Relaxed structures: Im-3m Ta(111) on R-3m GaGeTe(0001)

3 cells of Ta(111) on 4 of GaGeTe(0001), with [11-2] along [1-210]; the film is strained by +0.5% and +0.5% in the plane and −0.4% along its normal. The learned potential PET-MAD placed the film on the substrate, for up to three pairs of terminations. DFT then relaxed up to 6 Å on each side of the interface, with the rest of the substrate held and the rest of the film rigid, and the same atoms of each slab alone.

The strained slab of Im-3m Ta(111) alone (Ta39), relaxed in r2SCAN+rVV10:
39
Lattice="8.1077 0 0 -4.0539 7.0215 0 0 0 24" pbc="T T F"
Ta 2.348 1.281 6.658
Ta -1.706 3.621 6.658
Ta 2.348 5.962 6.658
Ta 5.043 1.268 7.379
Ta 0.989 3.609 7.379
Ta -3.065 5.949 7.379
Ta -0.371 1.254 8.136
Ta 3.683 3.595 8.136
Ta -0.371 5.935 8.136
Ta 2.341 1.27 9.229
Ta -1.713 3.611 9.229
Ta 2.341 5.951 9.229
Ta 5.045 1.274 10.14
Ta 0.991 3.615 10.14
Ta -3.062 5.955 10.14
Ta -0.354 1.286 11.05
Ta 3.7 3.626 11.05
Ta -0.354 5.967 11.05
Ta 2.352 1.291 11.994
Ta -1.701 3.632 11.994
Ta 2.352 5.972 11.994
Ta 5.055 1.292 12.947
Ta 1.001 3.632 12.947
Ta -3.053 5.973 12.947
Ta -0.35 1.292 13.901
Ta 3.703 3.632 13.901
Ta -0.351 5.973 13.901
Ta 2.353 1.294 14.799
Ta -1.701 3.634 14.799
Ta 2.353 5.975 14.799
Ta 5.057 1.293 15.909
Ta 1.003 3.633 15.909
Ta -3.051 5.974 15.909
Ta -0.351 1.293 16.642
Ta 3.703 3.633 16.642
Ta -0.351 5.974 16.642
Ta 2.349 1.296 17.383
Ta -1.705 3.637 17.383
Ta 2.349 5.978 17.383
